Relaxed crystal structures

TiTaFe4Al2H (Pmmm), relaxed in r2SCAN:
{"group": "Pmmm", "cell": {"a": 4.137, "b": 4.157, "c": 5.891}, "sites": [["Al", "1a", 0, 0, 0], ["Ti", "1f", 0.5, 0.5, 0], ["Ta", "1c", 0, 0, 0.5], ["Al", "1h", 0.5, 0.5, 0.5], ["Fe", "2r", 0, 0.5, 0.2621], ["Fe", "2s", 0.5, 0, 0.2485], ["H", "1e", 0, 0.5, 0]]}

Ti2Fe4AlSiH (Pmmm), relaxed in r2SCAN:
{"group": "Pmmm", "cell": {"a": 4.056, "b": 4.069, "c": 5.784}, "sites": [["Al", "1a", 0, 0, 0], ["Ti", "1f", 0.5, 0.5, 0], ["Ti", "1c", 0, 0, 0.5], ["Si", "1h", 0.5, 0.5, 0.5], ["Fe", "2r", 0, 0.5, 0.2677], ["Fe", "2s", 0.5, 0, 0.2554], ["H", "1e", 0, 0.5, 0]]}

Ti2Fe4AlSiH (Pmmm), relaxed in PBEsol:
{"group": "Pmmm", "cell": {"a": 4.039, "b": 4.053, "c": 5.774}, "sites": [["Al", "1a", 0, 0, 0], ["Ti", "1f", 0.5, 0.5, 0], ["Ti", "1c", 0, 0, 0.5], ["Si", "1h", 0.5, 0.5, 0.5], ["Fe", "2r", 0, 0.5, 0.2691], ["Fe", "2s", 0.5, 0, 0.2562], ["H", "1e", 0, 0.5, 0]]}

Ti2Fe2Ru2AlSiH (Pmmm), relaxed in r2SCAN:
{"group": "Pmmm", "cell": {"a": 4.161, "b": 4.178, "c": 6.049}, "sites": [["Al", "1a", 0, 0, 0], ["Ti", "1f", 0.5, 0.5, 0], ["Ti", "1c", 0, 0, 0.5], ["Si", "1h", 0.5, 0.5, 0.5], ["Ru", "2r", 0, 0.5, 0.2677], ["Fe", "2s", 0.5, 0, 0.2566], ["H", "1e", 0, 0.5, 0]]}

Li3Ti3Ta5Ir8Si8 (R3m), relaxed in r2SCAN:
{"group": "R3m", "cell": {"a": 8.39, "c": 20.563}, "sites": [["Li", "9b", 0.4957, 0.5043, 0.375], ["Ti", "9b", 0.4951, 0.5049, -0.0012], ["Ta", "9b", 0.5006, 0.4994, 0.5036], ["Ta", "3a", 0, 0, -0.0016], ["Ta", "3a", 0, 0, 0.5013], ["Ir", "9b", 0.5009, 0.4991, 0.1259], ["Ir", "9b", 0.4991, 0.5009, 0.6267], ["Ir", "3a", 0, 0, 0.1247], ["Ir", "3a", 0, 0, 0.6272], ["Si", "9b", 0.4972, 0.5028, 0.2499], ["Si", "9b", 0.5037, 0.4963, 0.7516], ["Si", "3a", 0, 0, 0.2518], ["Si", "3a", 0, 0, 0.7523]]}

Li3Ti3Ta5Co8Si8 (R3m), relaxed in r2SCAN:
{"group": "R3m", "cell": {"a": 7.963, "c": 19.542}, "sites": [["Li", "9b", 0.4956, 0.5044, 0.375], ["Ti", "9b", 0.4931, 0.5069, -0.0024], ["Ta", "9b", 0.4999, 0.5001, 0.5045], ["Ta", "3a", 0, 0, -0.0041], ["Ta", "3a", 0, 0, 0.5007], ["Co", "9b", 0.5009, 0.4991, 0.1257], ["Co", "9b", 0.4995, 0.5005, 0.6264], ["Co", "3a", 0, 0, 0.1243], ["Co", "3a", 0, 0, 0.6266], ["Si", "9b", 0.4964, 0.5036, 0.2495], ["Si", "9b", 0.5025, 0.4975, 0.7519], ["Si", "3a", 0, 0, 0.2501], ["Si", "3a", 0, 0, 0.7525]]}

Li3Ti3Ta5Co8Si8 (Amm2), relaxed in r2SCAN:
{"group": "Amm2", "cell": {"a": 3.965, "b": 15.964, "c": 11.314}, "sites": [["Li", "2a", 0, 0, 0], ["Li", "4d", 0, 0.25, 0], ["Ti", "2b", 0.5, 0, 0.8697], ["Ti", "4e", 0.5, 0.2511, 0.3693], ["Ta", "2b", 0.5, 0, 0.3814], ["Ta", "4d", 0, 0.1254, 0.1385], ["Ta", "4d", 0, 0.1217, 0.634], ["Co", "2a", 0, 0, 0.2569], ["Co", "2a", 0, 0, 0.7553], ["Co", "4d", 0, 0.2511, 0.254], ["Co", "4e", 0.5, 0.1248, 0.0069], ["Co", "4e", 0.5, 0.1257, 0.5051], ["Si", "2b", 0.5, 0, 0.1316], ["Si", "2b", 0.5, 0, 0.6279], ["Si", "4e", 0.5, 0.2506, 0.1301], ["Si", "4d", 0, 0.1239, 0.3812], ["Si", "4d", 0, 0.1248, 0.8781]]}

Li3Ti3Ta5Ir8Si8 (Amm2), relaxed in r2SCAN:
{"group": "Amm2", "cell": {"a": 4.183, "b": 16.798, "c": 11.9}, "sites": [["Li", "2a", 0, 0, 0], ["Li", "4d", 0, 0.2499, 0.0008], ["Ti", "2b", 0.5, 0, 0.8741], ["Ti", "4e", 0.5, 0.2516, 0.374], ["Ta", "2b", 0.5, 0, 0.3831], ["Ta", "4d", 0, 0.1252, 0.1366], ["Ta", "4d", 0, 0.1228, 0.6334], ["Ir", "2a", 0, 0, 0.2576], ["Ir", "2a", 0, 0, 0.7559], ["Ir", "4d", 0, 0.2509, 0.2549], ["Ir", "4e", 0.5, 0.1245, 0.0076], ["Ir", "4e", 0.5, 0.1265, 0.5059], ["Si", "2b", 0.5, 0, 0.1328], ["Si", "2b", 0.5, 0, 0.6303], ["Si", "4e", 0.5, 0.2499, 0.1333], ["Si", "4d", 0, 0.1246, 0.3804], ["Si", "4d", 0, 0.1247, 0.8777]]}

Li3Ti3Nb5Co8Si8 (Amm2), relaxed in r2SCAN:
{"group": "Amm2", "cell": {"a": 3.974, "b": 15.958, "c": 11.33}, "sites": [["Li", "2a", 0, 0, 0], ["Li", "4d", 0, 0.2497, 0.0004], ["Ti", "2b", 0.5, 0, 0.8691], ["Ti", "4e", 0.5, 0.2511, 0.3687], ["Nb", "2b", 0.5, 0, 0.3808], ["Nb", "4d", 0, 0.1253, 0.1384], ["Nb", "4d", 0, 0.1215, 0.6334], ["Co", "2a", 0, 0, 0.2567], ["Co", "2a", 0, 0, 0.7546], ["Co", "4d", 0, 0.251, 0.2534], ["Co", "4e", 0.5, 0.1248, 0.0061], ["Co", "4e", 0.5, 0.1258, 0.5045], ["Si", "2b", 0.5, 0, 0.1306], ["Si", "2b", 0.5, 0, 0.6277], ["Si", "4e", 0.5, 0.2507, 0.1296], ["Si", "4d", 0, 0.1245, 0.381], ["Si", "4d", 0, 0.1248, 0.8778]]}

Ti3Ta5Ir8Cu3Si8 (Amm2), relaxed in r2SCAN:
{"group": "Amm2", "cell": {"a": 4.185, "b": 16.671, "c": 12.073}, "sites": [["Cu", "2a", 0, 0, 0], ["Cu", "4d", 0, 0.2472, 0.0029], ["Ti", "2b", 0.5, 0, 0.8798], ["Ti", "4e", 0.5, 0.2522, 0.3815], ["Ta", "2b", 0.5, 0, 0.3951], ["Ta", "4d", 0, 0.1238, 0.1486], ["Ta", "4d", 0, 0.1241, 0.6427], ["Ir", "2a", 0, 0, 0.2727], ["Ir", "2a", 0, 0, 0.7625], ["Ir", "4d", 0, 0.2507, 0.2649], ["Ir", "4e", 0.5, 0.1232, 0.019], ["Ir", "4e", 0.5, 0.1272, 0.5167], ["Si", "2b", 0.5, 0, 0.1444], ["Si", "2b", 0.5, 0, 0.6398], ["Si", "4e", 0.5, 0.2488, 0.1422], ["Si", "4d", 0, 0.1254, 0.3919], ["Si", "4d", 0, 0.1241, 0.8871]]}

Li3Ti3W5Os5Ir3Si8 (Amm2), relaxed in r2SCAN:
{"group": "Amm2", "cell": {"a": 4.153, "b": 16.652, "c": 11.795}, "sites": [["Li", "2a", 0, 0, 0], ["Li", "4d", 0, 0.2498, -0.0015], ["Ti", "2b", 0.5, 0, 0.8709], ["Ti", "4e", 0.5, 0.2519, 0.3708], ["W", "2b", 0.5, 0, 0.3784], ["W", "4d", 0, 0.1247, 0.133], ["W", "4d", 0, 0.1231, 0.6288], ["Os", "2a", 0, 0, 0.2544], ["Ir", "2a", 0, 0, 0.7486], ["Ir", "4d", 0, 0.2515, 0.2488], ["Os", "4e", 0.5, 0.1245, 0.0083], ["Os", "4e", 0.5, 0.1241, 0.505], ["Si", "2b", 0.5, 0, 0.1314], ["Si", "2b", 0.5, 0, 0.6247], ["Si", "4e", 0.5, 0.2501, 0.1282], ["Si", "4d", 0, 0.1237, 0.3773], ["Si", "4d", 0, 0.1244, 0.8759]]}

Li3Ti3Ta5Ir8Si8 (R3m), relaxed in r2SCAN:
{"group": "R3m", "cell": {"a": 4.193, "c": 82.228}, "sites": [["Li", "3a", 0, 0, 0.0938], ["Li", "3a", 0, 0, 0.3438], ["Li", "3a", 0, 0, 0.7187], ["Ti", "3a", 0, 0, -0.0006], ["Ti", "3a", 0, 0, 0.3751], ["Ti", "3a", 0, 0, 0.7502], ["Ta", "3a", 0, 0, 0.1263], ["Ta", "3a", 0, 0, 0.2507], ["Ta", "3a", 0, 0, 0.501], ["Ta", "3a", 0, 0, 0.6256], ["Ta", "3a", 0, 0, 0.8758], ["Ir", "3a", 0, 0, 0.0316], ["Ir", "3a", 0, 0, 0.1572], ["Ir", "3a", 0, 0, 0.2816], ["Ir", "3a", 0, 0, 0.407], ["Ir", "3a", 0, 0, 0.5319], ["Ir", "3a", 0, 0, 0.6567], ["Ir", "3a", 0, 0, 0.782], ["Ir", "3a", 0, 0, 0.9068], ["Si", "3a", 0, 0, 0.0626], ["Si", "3a", 0, 0, 0.1885], ["Si", "3a", 0, 0, 0.3126], ["Si", "3a", 0, 0, 0.4383], ["Si", "3a", 0, 0, 0.5633], ["Si", "3a", 0, 0, 0.6876], ["Si", "3a", 0, 0, 0.8134], ["Si", "3a", 0, 0, 0.9381]]}

Li3Ti3Ta5Ir8Si8 (Pmm2), relaxed in r2SCAN:
{"group": "Pmm2", "cell": {"a": 4.191, "b": 16.782, "c": 5.935}, "sites": [["Li", "1a", 0, 0, 0], ["Li", "2h", 0.5, 0.1238, 0.4927], ["Ti", "1c", 0.5, 0, 0.7454], ["Ti", "2g", 0, 0.1285, 0.2391], ["Ta", "2h", 0.5, 0.2524, 0.7554], ["Ta", "2g", 0, 0.3751, 0.2526], ["Ta", "1d", 0.5, 0.5, 0.7519], ["Ir", "1a", 0, 0, 0.494], ["Ir", "2h", 0.5, 0.125, -0.0045], ["Ir", "2g", 0, 0.2501, 0.5015], ["Ir", "2h", 0.5, 0.3762, 0.003], ["Ir", "1b", 0, 0.5, 0.5026], ["Si", "1c", 0.5, 0, 0.2472], ["Si", "2g", 0, 0.1256, 0.7498], ["Si", "2h", 0.5, 0.2511, 0.247], ["Si", "2g", 0, 0.3754, 0.7512], ["Si", "1d", 0.5, 0.5, 0.253]]}
